Relaxed structures: I-4 Cu2ZnGeTe4(100) on P42/ncm AuBr(001)

1 cell of Cu2ZnGeTe4(100) on 4 of AuBr(001), with [010] along [110]; the film is strained by −0.8% and −1.3% in the plane and +1.4% along its normal. The learned potential PET-MAD placed the film on the substrate, for up to three pairs of terminations. DFT then relaxed up to 6 Å on each side of the interface, with the rest of the substrate held and the rest of the film rigid, and the same atoms of each slab alone.

The interface (24 Au, 24 Br, 16 Cu, 8 Ge, 32 Te and 8 Zn atoms), relaxed in r2SCAN+rVV10:
112
Lattice="4.1836 4.1836 0 -8.3673 8.3673 0 0 0 57.6" pbc="T T F"
Br 0.002 2.089 7.25
Br -4.181 6.273 7.25
Br 0.002 6.273 7.25
Br -4.181 10.457 7.25
Au -1.042 3.131 9.245
Au -3.136 5.225 9.243
Au 1.048 5.225 9.243
Au -5.226 7.314 9.245
Au -1.042 7.314 9.245
Au -7.319 9.409 9.243
Au -3.136 9.409 9.243
Au -5.226 11.498 9.245
Br -2.089 4.176 11.229
Br 2.095 4.176 11.229
Br -6.273 8.36 11.229
Br -2.089 8.36 11.229
Br 0 2.092 13.532
Br -4.184 6.276 13.532
Br 0 6.276 13.532
Br -4.184 10.459 13.532
Au -1.046 1.046 15.518
Au -3.138 3.138 15.518
Au 1.046 3.138 15.518
Au -5.23 5.23 15.518
Au -1.046 5.23 15.518
Au -7.321 7.321 15.518
Au -3.138 7.321 15.518
Au -5.23 9.413 15.518
Br -2.092 4.184 17.504
Br 2.092 4.184 17.504
Br -6.276 8.367 17.504
Br -2.092 8.367 17.504
Br 0.074 1.984 19.739
Br -0.025 6.188 19.833
Br -4.271 10.57 19.75
Br -4.142 6.355 19.861
Au -1.057 2.971 21.687
Au -3.122 9.576 21.68
Au 3.095 3.173 21.819
Au 0.969 5.128 21.841
Au -3.097 5.2 21.779
Au -1.06 7.345 21.753
Au -7.292 9.375 21.806
Au -5.154 7.424 21.853
Br -2.002 8.624 23.645
Br -2.159 3.906 23.669
Br 2.028 4.119 23.862
Br -6.235 8.447 23.855
Te -3.656 6.351 25.947
Te -0.773 6.225 26.106
Zn -0.102 8.462 27.488
Ge -0.428 3.891 27.554
Cu -4.358 7.972 27.677
Cu -0.317 1.494 27.782
Te -6.536 8.761 28.698
Te 1.835 4.589 28.818
Te -2.315 8.728 28.908
Te -2.373 4.459 29.224
Zn 1.894 2.474 30.38
Ge -6.541 6.684 30.418
Cu -2.34 6.692 30.426
Cu 1.824 6.486 30.505
Te -0.266 6.636 31.888
Te -4.369 6.661 31.942
Te -0.287 2.384 31.957
Te -4.436 10.817 32.013
Cu -0.245 0.345 33.464
Zn -4.432 4.536 33.471
Ge -0.246 4.535 33.468
Cu -4.432 8.714 33.47
Te -6.541 8.728 34.926
Te 1.907 4.569 34.98
Te -2.379 8.659 34.995
Te -2.344 4.542 35.05
Cu -2.341 2.438 36.508
Zn 1.843 2.444 36.509
Ge -6.521 6.627 36.506
Cu -2.337 6.621 36.502
Te -0.287 2.384 38.033
Te -0.266 6.636 37.964
Te -4.369 6.661 38.018
Te -4.436 10.817 38.088
Cu -0.245 0.345 39.54
Zn -4.432 4.536 39.547
Ge -0.246 4.535 39.544
Cu -4.432 8.714 39.546
Te -6.541 8.728 41.002
Te -2.344 4.542 41.126
Te 1.907 4.569 41.056
Te -2.379 8.659 41.071
Cu -2.341 2.438 42.584
Zn 1.843 2.444 42.585
Ge -6.521 6.627 42.582
Cu -2.337 6.621 42.578
Te -0.266 6.636 44.04
Te -0.287 2.384 44.109
Te -4.369 6.661 44.094
Te -4.436 10.817 44.164
Ge -0.256 4.533 45.601
Cu -4.379 8.726 45.576
Cu -0.299 0.345 45.651
Zn -4.519 4.52 45.654
Te -6.479 8.72 46.973
Te -2.344 4.367 47.245
Te 1.83 4.458 47.159
Te -2.414 8.98 47.233
Cu -2.506 6.678 47.952
Cu -1.533 2.286 48.432
Zn 1.891 2.303 48.672
Ge -5.98 6.905 48.845
Te -4.261 11.379 50.122
Te -0.106 1.636 50.349

The strained slab of I-4 Cu2ZnGeTe4(100) alone (16 Cu, 8 Ge, 32 Te and 8 Zn atoms), relaxed in r2SCAN+rVV10:
64
Lattice="4.1836 4.1836 0 -8.3673 8.3673 0 0 0 38.4" pbc="T T F"
Te -3.636 6.379 6.971
Te -0.791 6.206 7.146
Zn -4.294 4.299 8.534
Ge -0.439 3.898 8.682
Cu -4.333 7.939 8.774
Cu -0.303 1.504 8.988
Te -6.507 8.755 9.823
Te 1.82 4.605 9.954
Te -2.301 8.727 10.009
Te -2.406 4.48 10.309
Zn 1.89 2.481 11.497
Ge -6.542 6.679 11.531
Cu -2.344 6.699 11.536
Cu 1.824 6.52 11.616
Te -0.269 6.646 13.004
Te -0.29 2.394 13.073
Te -4.372 6.67 13.058
Te -4.44 10.827 13.128
Cu -0.249 0.355 14.58
Zn -4.436 4.546 14.587
Ge -0.249 4.545 14.584
Cu -4.436 8.723 14.586
Te -6.545 8.738 16.042
Te 1.903 4.579 16.096
Te -2.382 8.669 16.111
Te -2.348 4.551 16.166
Cu -2.344 2.448 17.624
Zn 1.84 2.454 17.625
Ge -6.525 6.637 17.622
Cu -2.341 6.631 17.618
Te -0.29 2.394 19.149
Te -0.269 6.646 19.08
Te -4.372 6.67 19.134
Te -4.44 10.827 19.204
Cu -0.249 0.355 20.656
Zn -4.436 4.546 20.663
Ge -0.249 4.545 20.66
Cu -4.436 8.723 20.662
Te -6.545 8.738 22.118
Te -2.348 4.551 22.242
Te 1.903 4.579 22.172
Te -2.382 8.669 22.187
Cu -2.344 2.448 23.7
Zn 1.84 2.454 23.701
Ge -6.525 6.637 23.698
Cu -2.341 6.631 23.694
Te -0.29 2.394 25.225
Te -0.269 6.646 25.156
Te -4.372 6.67 25.209
Te -4.44 10.827 25.28
Ge -0.26 4.543 26.717
Cu -4.383 8.735 26.692
Cu -0.303 0.355 26.767
Zn -4.523 4.529 26.77
Te -6.483 8.73 28.089
Te 1.826 4.468 28.275
Te -2.417 8.989 28.349
Te -2.348 4.377 28.361
Cu -2.509 6.688 29.068
Cu -1.537 2.296 29.547
Zn 1.888 2.313 29.788
Ge -5.984 6.915 29.96
Te -4.265 11.389 31.238
Te -0.11 1.646 31.465

The interface (24 Au, 24 Br, 16 Cu, 8 Ge, 32 Te and 8 Zn atoms), relaxed in r2SCAN+rVV10:
112
Lattice="4.1836 4.1836 0 -8.3673 8.3673 0 0 0 57.6" pbc="T T F"
Br 0.002 2.089 6.952
Br -4.181 6.273 6.952
Br 0.002 6.273 6.952
Br -4.181 10.457 6.952
Au -1.042 3.131 8.947
Au -3.136 5.225 8.945
Au 1.048 5.225 8.945
Au -5.226 7.314 8.947
Au -1.042 7.314 8.947
Au -7.319 9.409 8.945
Au -3.136 9.409 8.945
Au -5.226 11.498 8.947
Br -2.089 4.176 10.931
Br 2.095 4.176 10.931
Br -6.273 8.36 10.931
Br -2.089 8.36 10.931
Br 0 2.092 13.233
Br -4.184 6.276 13.233
Br 0 6.276 13.233
Br -4.184 10.459 13.233
Au -1.046 1.046 15.22
Au -3.138 3.138 15.22
Au 1.046 3.138 15.22
Au -5.23 5.23 15.22
Au -1.046 5.23 15.22
Au -7.321 7.321 15.22
Au -3.138 7.321 15.22
Au -5.23 9.413 15.22
Br -2.092 4.184 17.206
Br 2.092 4.184 17.206
Br -6.276 8.367 17.206
Br -2.092 8.367 17.206
Br -0.066 2.076 19.509
Br -4.156 6.239 19.482
Br -0.043 6.284 19.488
Br -4.136 10.407 19.51
Au 0.98 5.178 21.448
Au -1.12 3.092 21.508
Au -3.147 5.199 21.493
Au -5.214 7.296 21.45
Au -1.069 7.297 21.507
Au -7.359 9.365 21.454
Au -3.111 9.377 21.521
Au -5.255 11.442 21.45
Br 1.968 4.055 23.41
Br -6.264 8.343 23.421
Br -2.163 4.138 23.512
Br -2.077 8.328 23.529
Te -0.397 1.889 25.905
Te -4.079 10.424 25.897
Ge 4.029 4.03 27.456
Zn 0.156 3.473 27.725
Cu -4.64 8.876 27.677
Cu -0.191 8.29 28.52
Te -2.54 8.246 28.984
Te -2.05 4.146 29.088
Te 2.04 4.147 29.23
Te -6.506 8.338 29.166
Cu 1.899 6.291 30.613
Zn -2.272 10.345 30.609
Cu 1.908 2.037 30.658
Ge -2.264 6.234 30.681
Te -0.199 2.025 32.102
Te -4.369 6.205 32.227
Te -0.118 6.233 32.156
Te -4.404 10.323 32.172
Zn -0.182 4.108 33.685
Ge 4.005 4.107 33.682
Cu -4.362 8.285 33.678
Cu -0.182 8.286 33.685
Te -2.291 8.3 35.141
Te -2.312 4.048 35.21
Te -6.394 8.325 35.194
Te 1.906 4.114 35.265
Cu 1.91 2.01 36.722
Ge -2.271 6.199 36.72
Cu 1.913 6.193 36.716
Zn -2.274 10.383 36.723
Te -0.199 2.025 38.178
Te -0.118 6.233 38.232
Te -4.404 10.323 38.247
Te -4.369 6.205 38.303
Zn -0.182 4.108 39.761
Ge 4.005 4.107 39.758
Cu -4.362 8.285 39.754
Cu -0.182 8.286 39.76
Te -2.291 8.3 41.216
Te -2.312 4.048 41.285
Te 1.906 4.114 41.341
Te -6.394 8.325 41.27
Cu 1.91 2.01 42.798
Ge -2.271 6.199 42.796
Cu 1.913 6.193 42.792
Zn -2.274 10.383 42.799
Te -0.199 2.025 44.254
Te -0.118 6.233 44.308
Te -4.404 10.323 44.323
Te -4.369 6.205 44.379
Ge 3.976 4.102 45.803
Cu -0.194 8.287 45.833
Zn -0.161 4.107 45.87
Cu -4.442 8.296 45.871
Te -2.32 4.154 47.346
Te -2.301 8.162 47.279
Te -6.496 8.046 47.387
Te 1.945 4.384 47.469
Cu 1.896 2.024 47.885
Zn -5.778 5.86 48.781
Cu 1.274 6.465 48.835
Ge -2.189 6.171 49.068
Te -0.237 5.894 50.646
Te -4.229 6.461 50.613

The strained slab of I-4 Cu2ZnGeTe4(100) alone (16 Cu, 8 Ge, 32 Te and 8 Zn atoms), relaxed in r2SCAN+rVV10:
64
Lattice="4.1836 4.1836 0 -8.3673 8.3673 0 0 0 38.4" pbc="T T F"
Te -0.451 1.869 6.841
Te -4.05 10.419 6.828
Ge -4.347 12.382 8.385
Cu -4.64 8.894 8.621
Zn 0.141 3.441 8.661
Cu -0.199 8.263 9.533
Te -2.555 8.24 9.952
Te -2.05 4.137 10.055
Te -6.514 8.34 10.101
Te 2.028 4.127 10.165
Cu 1.892 2.028 11.612
Ge -2.28 6.225 11.642
Cu 1.883 6.27 11.564
Zn -2.287 10.352 11.563
Te -0.215 2.016 13.06
Te -0.135 6.224 13.114
Te -4.42 10.315 13.129
Te -4.386 6.197 13.184
Zn -0.198 4.1 14.643
Ge 3.989 4.099 14.639
Cu -4.379 8.276 14.636
Cu -0.198 8.277 14.642
Te -2.307 8.292 16.098
Te -2.328 4.039 16.167
Te 1.89 4.105 16.222
Te -6.41 8.316 16.152
Cu 1.893 2.002 17.68
Ge -2.287 6.19 17.677
Cu 1.897 6.184 17.674
Zn -2.29 10.375 17.68
Te -0.215 2.016 19.136
Te -0.135 6.224 19.189
Te -4.42 10.315 19.205
Te -4.386 6.197 19.26
Zn -0.198 4.1 20.718
Ge 3.989 4.099 20.715
Cu -4.379 8.276 20.712
Cu -0.198 8.277 20.718
Te -2.328 4.039 22.243
Te -6.41 8.316 22.227
Te -2.307 8.292 22.174
Te 1.89 4.105 22.298
Cu 1.897 6.184 23.75
Cu 1.893 2.002 23.756
Ge -2.287 6.19 23.753
Zn -2.29 10.375 23.756
Te -0.215 2.016 25.212
Te -4.386 6.197 25.336
Te -0.135 6.224 25.265
Te -4.42 10.315 25.281
Zn -0.177 4.098 26.827
Ge 3.96 4.093 26.76
Cu -4.459 8.287 26.828
Cu -0.21 8.278 26.791
Te -2.317 8.153 28.236
Te -2.336 4.145 28.303
Te -6.512 8.038 28.345
Te 1.929 4.376 28.426
Cu 1.88 2.015 28.842
Zn -5.794 5.852 29.738
Cu 1.257 6.457 29.792
Ge -2.205 6.163 30.025
Te -0.253 5.886 31.603
Te -4.245 6.452 31.571
